Relaxed structures from a DFT study of Cu on Ti's site in TiO2 (I41/amd)

They can include metastable forms, forms that only their symmetry keeps from distorting, and reference structures, such as a clean host or a free molecule. Many lattices were held, and may come from another functional. Learned potentials proposed many of the starting structures, and made any amorphous part.

A supercell with the defect (1 Cu, 108 O and 53 Ti atoms, charge +2, net moment 5 μB), relaxed in HSE06:
162
Lattice="-3.7775 7.5551 9.5809 -7.5551 3.7775 -9.5809 -13.2214 -1.8888 4.7904" pbc="T T T"
O -15.14 2.837 -6.403
O -11.391 2.832 -6.391
O -7.557 2.894 -6.37
Ti -13.309 2.836 -5.985
Ti -9.627 2.846 -5.994
Ti -5.49 2.838 -5.986
O -13.241 4.721 -5.571
O -9.405 4.706 -5.598
O -16.996 2.84 -4.008
O -13.234 2.834 -4.013
O -9.497 2.836 -4.011
O -5.605 2.834 -4.005
O -9.436 6.591 -4.021
Ti -16.998 4.722 -3.59
Ti -13.234 4.723 -3.596
Ti -9.422 4.712 -3.587
O -15.112 4.726 -3.169
O -11.335 4.722 -3.169
O -7.554 4.693 -3.179
O -16.946 0.939 -1.594
O -13.199 0.929 -1.611
O -9.431 0.935 -1.622
O -5.663 0.946 -1.617
O -1.872 0.891 -1.591
O -20.777 4.726 -1.624
O -16.996 4.701 -1.605
O -13.215 4.714 -1.612
O -9.443 4.717 -1.623
O -5.669 4.726 -1.622
O -13.204 8.563 -1.582
O -9.459 8.557 -1.59
Ti -11.337 8.326 -1.336
Ti -15.032 0.948 -1.187
Ti -11.307 0.916 -1.217
Ti -7.54 0.95 -1.189
Ti -3.771 0.963 -1.201
Ti -11.337 4.647 -1.232
Ti -18.875 4.722 -1.2
Ti -15.106 4.717 -1.194
Ti -7.553 4.717 -1.192
O -18.931 2.815 -0.8
O -15.087 2.83 -0.777
O -11.322 2.812 -0.787
O -7.551 2.834 -0.776
O -3.761 2.836 -0.788
O -18.88 6.606 -0.785
O -15.09 6.613 -0.791
O -7.57 6.611 -0.789
O -11.335 10.333 -0.776
O -11.33 6.595 -0.733
O -15.101 0.943 0.785
O -11.33 0.922 0.779
O -7.565 0.944 0.777
O -3.795 0.955 0.778
O -18.888 4.711 0.769
O -15.097 4.73 0.779
O -11.329 4.67 0.795
O -7.575 4.727 0.779
O -15.144 8.496 0.77
O -11.332 8.512 0.977
Ti -11.33 2.75 1.223
Ti -18.886 2.826 1.203
Ti -15.11 2.828 1.196
Ti -7.561 2.831 1.2
Ti -3.787 2.84 1.194
Ti -22.616 6.594 1.171
Ti -18.866 6.601 1.187
Ti -15.108 6.611 1.19
Ti -7.553 6.613 1.194
Ti -15.125 10.397 1.15
Cu -11.334 10.459 1.227
Ti -11.327 6.43 1.279
O -16.997 2.844 1.608
O -13.221 2.834 1.616
O -9.444 2.818 1.621
O -5.672 2.844 1.619
O -20.785 6.587 1.615
O -17 6.601 1.607
O -13.205 6.667 1.602
O -9.458 6.663 1.606
O -13.267 10.376 1.639
O -11.361 -1.005 3.198
O -11.334 2.846 3.176
O -7.56 2.826 3.177
O -3.783 2.821 3.181
O -15.113 2.85 3.172
O -11.333 6.518 3.199
O -18.89 6.609 3.165
O -15.105 6.636 3.166
O -7.562 6.625 3.172
Ti -9.479 -0.925 3.596
Ti -13.234 -0.771 3.601
Ti -16.995 2.842 3.584
Ti -9.441 2.846 3.598
Ti -5.679 2.821 3.592
Ti -1.909 2.824 3.581
Ti -13.231 2.918 3.583
Ti -20.763 6.602 3.6
Ti -17.002 6.61 3.592
Ti -9.429 6.628 3.612
Ti -5.66 6.617 3.586
Ti -13.234 6.654 3.602
O -9.472 0.946 4.012
O -13.227 0.995 3.984
O -16.997 4.726 4.003
O -13.247 4.746 4.004
O -9.426 4.726 4.013
O -5.686 4.722 4.017
O -20.767 8.501 4.017
O -17.021 8.5 4.009
O -13.152 8.527 3.986
O -9.509 8.519 3.994
O -13.224 -0.89 5.537
O -17.009 2.838 5.56
O -9.439 2.84 5.573
O -5.686 2.829 5.57
O -13.217 2.856 5.564
O -20.749 6.605 5.56
O -16.999 6.608 5.56
O -13.228 6.633 5.556
O -9.42 6.626 5.562
O -5.638 6.603 5.573
Ti -20.769 8.503 5.945
Ti -13.22 0.961 6.032
Ti -17.005 4.72 5.977
Ti -13.224 4.725 5.995
Ti -9.46 4.719 5.981
Ti -5.715 4.723 5.959
Ti -17.004 8.5 5.97
Ti -13.206 8.514 5.995
Ti -9.444 8.514 5.998
O -15.121 0.968 6.408
O -11.325 0.967 6.41
O -3.779 4.611 6.394
O -18.892 4.72 6.406
O -15.114 4.729 6.406
O -11.329 4.745 6.397
O -7.548 4.72 6.412
O -22.625 8.481 6.434
O -18.871 8.5 6.414
O -15.104 8.492 6.406
O -11.324 8.526 6.405
O -7.54 8.502 6.415
O -17.001 4.707 7.96
O -13.22 4.715 7.957
O -9.444 4.719 7.962
Ti -15.119 4.716 8.366
Ti -11.335 4.721 8.385
Ti -7.574 4.715 8.392
O -15.098 2.825 8.804
O -18.873 6.603 8.809
O -15.101 6.592 8.804
O -11.33 6.608 8.802
O -7.571 6.615 8.805
O -15.145 4.702 10.363
O -11.353 4.713 10.355
Ti -18.878 6.6 10.775
Ti -15.123 6.567 10.778
Ti -11.342 6.607 10.763
O -17.001 6.645 11.197
O -13.246 6.606 11.208
O -9.473 6.609 11.198

A supercell with the defect (1 Cu, 108 O and 53 Ti atoms, charge +2, net moment 3 μB), relaxed in HSE06:
162
Lattice="-3.7775 7.5551 9.5809 -7.5551 3.7775 -9.5809 -13.2214 -1.8888 4.7904" pbc="T T T"
O -15.138 2.837 -6.402
O -11.385 2.834 -6.392
O -7.557 2.908 -6.36
Ti -13.304 2.834 -5.989
Ti -9.622 2.847 -5.993
Ti -5.496 2.84 -5.986
O -13.239 4.72 -5.573
O -9.399 4.707 -5.598
O -16.999 2.84 -4.008
O -13.232 2.833 -4.013
O -9.502 2.836 -4.011
O -5.602 2.835 -4.005
O -9.438 6.591 -4.019
Ti -16.997 4.723 -3.591
Ti -13.233 4.722 -3.597
Ti -9.422 4.713 -3.585
O -15.112 4.726 -3.171
O -11.336 4.722 -3.17
O -7.554 4.692 -3.18
O -16.953 0.941 -1.597
O -13.202 0.928 -1.611
O -9.431 0.934 -1.621
O -5.663 0.945 -1.616
O -1.872 0.893 -1.591
O -20.777 4.728 -1.625
O -16.997 4.7 -1.605
O -13.217 4.711 -1.612
O -9.443 4.716 -1.622
O -5.669 4.726 -1.62
O -13.202 8.562 -1.579
O -9.461 8.556 -1.586
Ti -11.337 8.321 -1.327
Ti -15.037 0.947 -1.191
Ti -11.308 0.915 -1.217
Ti -7.54 0.95 -1.188
Ti -3.771 0.962 -1.201
Ti -11.339 4.644 -1.231
Ti -18.875 4.723 -1.2
Ti -15.106 4.717 -1.194
Ti -7.554 4.716 -1.191
O -18.937 2.816 -0.801
O -15.089 2.829 -0.778
O -11.322 2.808 -0.788
O -7.55 2.833 -0.777
O -3.76 2.836 -0.789
O -18.88 6.606 -0.785
O -15.091 6.612 -0.793
O -7.571 6.611 -0.79
O -11.335 10.338 -0.777
O -11.331 6.586 -0.739
O -15.103 0.943 0.786
O -11.331 0.92 0.781
O -7.563 0.943 0.778
O -3.794 0.954 0.778
O -18.888 4.711 0.77
O -15.097 4.73 0.779
O -11.329 4.667 0.794
O -7.576 4.727 0.78
O -15.144 8.496 0.77
O -11.332 8.493 0.964
Ti -18.886 2.826 1.205
Ti -15.111 2.826 1.195
Ti -11.33 2.751 1.222
Ti -7.56 2.83 1.201
Ti -3.786 2.841 1.193
Ti -22.619 6.594 1.174
Ti -18.868 6.601 1.188
Ti -15.109 6.611 1.189
Ti -7.552 6.614 1.194
Ti -15.118 10.396 1.151
Cu -11.333 10.473 1.228
Ti -11.328 6.434 1.279
O -16.997 2.846 1.607
O -13.221 2.834 1.615
O -9.444 2.816 1.62
O -5.671 2.844 1.618
O -20.785 6.587 1.615
O -17 6.601 1.606
O -13.206 6.668 1.6
O -9.458 6.665 1.604
O -13.26 10.37 1.636
O -11.36 -1.005 3.198
O -11.334 2.847 3.176
O -7.559 2.827 3.178
O -3.782 2.819 3.182
O -15.113 2.852 3.172
O -11.333 6.518 3.199
O -18.889 6.61 3.167
O -15.104 6.636 3.166
O -7.563 6.624 3.174
Ti -9.477 -0.926 3.595
Ti -13.233 -0.768 3.594
Ti -16.995 2.842 3.585
Ti -9.441 2.845 3.597
Ti -5.678 2.821 3.592
Ti -1.909 2.825 3.582
Ti -13.232 2.92 3.58
Ti -20.764 6.603 3.6
Ti -17.003 6.611 3.592
Ti -9.43 6.627 3.612
Ti -5.66 6.615 3.587
Ti -13.234 6.655 3.602
O -9.471 0.946 4.01
O -13.226 0.997 3.984
O -16.997 4.727 4.002
O -13.247 4.748 4.003
O -9.426 4.726 4.012
O -5.685 4.722 4.016
O -20.768 8.501 4.015
O -17.018 8.5 4.007
O -13.148 8.528 3.986
O -9.513 8.52 3.994
O -13.221 -0.891 5.534
O -17.009 2.838 5.561
O -9.439 2.84 5.574
O -5.685 2.829 5.571
O -13.217 2.858 5.566
O -20.749 6.605 5.561
O -17.001 6.609 5.561
O -13.229 6.634 5.557
O -9.42 6.626 5.563
O -5.637 6.603 5.574
Ti -20.775 8.504 5.946
Ti -13.219 0.97 6.033
Ti -17.005 4.722 5.977
Ti -13.223 4.729 5.996
Ti -9.458 4.719 5.981
Ti -5.711 4.722 5.96
Ti -17.004 8.501 5.971
Ti -13.206 8.514 5.997
Ti -9.444 8.513 5.998
O -15.12 0.969 6.407
O -11.326 0.969 6.408
O -3.779 4.612 6.397
O -18.892 4.719 6.406
O -15.114 4.73 6.405
O -11.329 4.746 6.397
O -7.547 4.719 6.412
O -22.632 8.477 6.43
O -18.875 8.502 6.413
O -15.105 8.49 6.405
O -11.323 8.529 6.404
O -7.54 8.5 6.413
O -17.001 4.707 7.961
O -13.22 4.714 7.958
O -9.444 4.719 7.963
Ti -15.119 4.715 8.366
Ti -11.334 4.721 8.385
Ti -7.573 4.715 8.392
O -15.098 2.825 8.805
O -18.876 6.604 8.807
O -15.101 6.59 8.803
O -11.33 6.608 8.802
O -7.568 6.615 8.803
O -15.145 4.701 10.365
O -11.353 4.713 10.357
Ti -18.881 6.601 10.773
Ti -15.121 6.568 10.777
Ti -11.34 6.606 10.765
O -17.001 6.644 11.196
O -13.245 6.606 11.207
O -9.469 6.608 11.198
